Relaxed surfaces of Co (P63/mmc)

Miller indices refer to the conventional cell with roughly a = 2.5 Å, c = 4.1 Å. A slab's termination, or an adsorbate's site, needn't be the most stable one. Unless it was free, the lattice is the bulk crystal's, which may come from another functional.

A (0001) slab (Co6, net moment 10.1 μB), relaxed in RPBE:
6
Lattice="2.517 0 0 -1.2585 2.1798 0 0 0 24.2006" pbc="T T F"
Co 1.259 0.727 7.052
Co 0 1.453 9.018
Co 1.259 0.727 11.099
Co 0 1.453 13.102
Co 1.259 0.727 15.182
Co 0 1.453 17.149

A (0001) slab with N added as an adsorbate (Co42N, net moment 69 μB), relaxed in RPBE with the first 21 atoms held:
43
Lattice="-1.2585 6.5395 0 -6.2926 2.1798 0 0 0 24.2006" pbc="T T F"
Co -1.259 0.727 5.802
Co -5.034 2.906 5.802
Co -2.517 2.906 5.802
Co -6.293 5.086 5.802
Co -3.776 5.086 5.802
Co -1.259 5.086 5.802
Co -5.034 7.266 5.802
Co -2.517 1.453 7.768
Co -6.293 3.633 7.768
Co -3.776 3.633 7.768
Co -1.259 3.633 7.768
Co -5.034 5.813 7.768
Co -2.517 5.813 7.768
Co -6.293 7.993 7.768
Co -1.259 0.727 9.849
Co -5.034 2.906 9.849
Co -2.517 2.906 9.849
Co -6.293 5.086 9.849
Co -3.776 5.086 9.849
Co -1.259 5.086 9.849
Co -5.034 7.266 9.849
Co -2.518 1.455 11.854
Co -6.29 3.633 11.854
Co -3.776 3.633 11.86
Co -1.259 3.638 11.863
Co -5.038 5.81 11.863
Co -2.518 5.811 11.854
Co -6.289 7.991 11.863
Co -1.259 0.727 13.905
Co -5.036 2.905 13.927
Co -2.515 2.905 13.927
Co -6.303 5.079 13.931
Co -3.776 5.089 13.927
Co -1.26 5.099 13.931
Co -5.022 7.261 13.931
Co -3.776 3.633 15.873
Co -1.263 3.677 15.876
Co -5.07 5.787 15.876
Co -6.252 7.974 15.876
Co -2.545 1.489 15.963
Co -6.248 3.64 15.963
Co -2.534 5.771 15.963
N -1.259 0.727 16.912

A (0001) slab with N added as an adsorbate (Co42N, net moment 69.4 μB), relaxed in RPBE with the first 21 atoms held:
43
Lattice="-1.2585 6.5395 0 -6.2926 2.1798 0 0 0 24.2006" pbc="T T F"
Co -1.259 0.727 5.802
Co -5.034 2.906 5.802
Co -2.517 2.906 5.802
Co -6.293 5.086 5.802
Co -3.776 5.086 5.802
Co -1.259 5.086 5.802
Co -5.034 7.266 5.802
Co -2.517 1.453 7.768
Co -6.293 3.633 7.768
Co -3.776 3.633 7.768
Co -1.259 3.633 7.768
Co -5.034 5.813 7.768
Co -2.517 5.813 7.768
Co -6.293 7.993 7.768
Co -1.259 0.727 9.849
Co -5.034 2.906 9.849
Co -2.517 2.906 9.849
Co -6.293 5.086 9.849
Co -3.776 5.086 9.849
Co -1.259 5.086 9.849
Co -5.034 7.266 9.849
Co -2.511 1.447 11.865
Co -6.295 3.633 11.859
Co -3.784 3.631 11.865
Co -1.256 3.641 11.865
Co -5.034 5.813 11.861
Co -2.516 5.811 11.859
Co -6.291 7.994 11.859
Co -1.259 0.73 13.948
Co -5.031 2.905 13.948
Co -2.517 2.906 13.89
Co -6.285 5.075 13.902
Co -3.77 5.098 13.902
Co -1.261 5.084 13.948
Co -5.047 7.265 13.902
Co -2.555 1.465 15.859
Co -1.25 3.595 15.859
Co -3.746 3.66 15.859
Co -5.034 5.813 15.871
Co -6.277 3.653 16.005
Co -2.542 5.816 16.005
Co -6.283 7.969 16.005
N 0 0 17.01

A (0001) slab with NH added as an adsorbate (Co42HN, net moment 70.6 μB), relaxed in RPBE with the first 21 atoms held:
44
Lattice="-1.2585 6.5395 0 -6.2926 2.1798 0 0 0 24.2006" pbc="T T F"
Co -1.259 0.727 5.802
Co -5.034 2.906 5.802
Co -2.517 2.906 5.802
Co -6.293 5.086 5.802
Co -3.776 5.086 5.802
Co -1.259 5.086 5.802
Co -5.034 7.266 5.802
Co -2.517 1.453 7.768
Co -6.293 3.633 7.768
Co -3.776 3.633 7.768
Co -1.259 3.633 7.768
Co -5.034 5.813 7.768
Co -2.517 5.813 7.768
Co -6.293 7.993 7.768
Co -1.259 0.727 9.849
Co -5.034 2.906 9.849
Co -2.517 2.906 9.849
Co -6.293 5.086 9.849
Co -3.776 5.086 9.849
Co -1.259 5.086 9.849
Co -5.034 7.266 9.849
Co -2.517 5.813 11.848
Co -2.518 1.452 11.859
Co -6.293 3.632 11.857
Co -3.775 3.633 11.859
Co -1.259 3.634 11.857
Co -5.033 5.813 11.857
Co -6.293 7.994 11.859
Co -1.255 0.731 13.924
Co -5.037 2.915 13.93
Co -2.509 2.904 13.93
Co -6.293 5.086 13.934
Co -3.781 5.087 13.924
Co -1.257 5.081 13.924
Co -5.04 7.26 13.93
Co -2.546 1.429 15.876
Co -3.74 3.62 15.876
Co -2.517 5.813 15.87
Co -6.299 8.03 15.876
Co -6.302 3.586 15.979
Co -1.295 3.665 15.979
Co -4.989 5.828 15.979
N -6.293 5.086 17.111
H -6.293 5.087 18.135

A (0001) slab with NH added as an adsorbate (Co42HN, net moment 70.8 μB), relaxed in RPBE with the first 21 atoms held:
44
Lattice="-1.2585 6.5395 0 -6.2926 2.1798 0 0 0 24.2006" pbc="T T F"
Co -1.259 0.727 5.802
Co -5.034 2.906 5.802
Co -2.517 2.906 5.802
Co -6.293 5.086 5.802
Co -3.776 5.086 5.802
Co -1.259 5.086 5.802
Co -5.034 7.266 5.802
Co -2.517 1.453 7.768
Co -6.293 3.633 7.768
Co -3.776 3.633 7.768
Co -1.259 3.633 7.768
Co -5.034 5.813 7.768
Co -2.517 5.813 7.768
Co -6.293 7.993 7.768
Co -1.259 0.727 9.849
Co -5.034 2.906 9.849
Co -2.517 2.906 9.849
Co -6.293 5.086 9.849
Co -3.776 5.086 9.849
Co -1.259 5.086 9.849
Co -5.034 7.266 9.849
Co -2.516 1.452 11.859
Co -6.292 3.635 11.859
Co -3.771 3.628 11.859
Co -1.26 3.633 11.859
Co -5.041 5.812 11.859
Co -2.515 5.819 11.859
Co -6.293 7.993 11.853
Co -5.049 2.907 13.906
Co -3.775 5.087 13.886
Co -1.251 5.074 13.906
Co -5.026 7.279 13.906
Co -1.259 0.732 13.956
Co -2.512 2.905 13.956
Co -6.296 5.083 13.956
Co -3.813 3.646 15.86
Co -5.004 5.84 15.86
Co -2.509 5.774 15.86
Co -6.293 7.993 15.876
Co -2.545 1.452 16.009
Co -6.277 3.61 16.009
Co -1.245 3.659 16.009
N -1.258 2.18 17.178
H -1.258 2.18 18.201
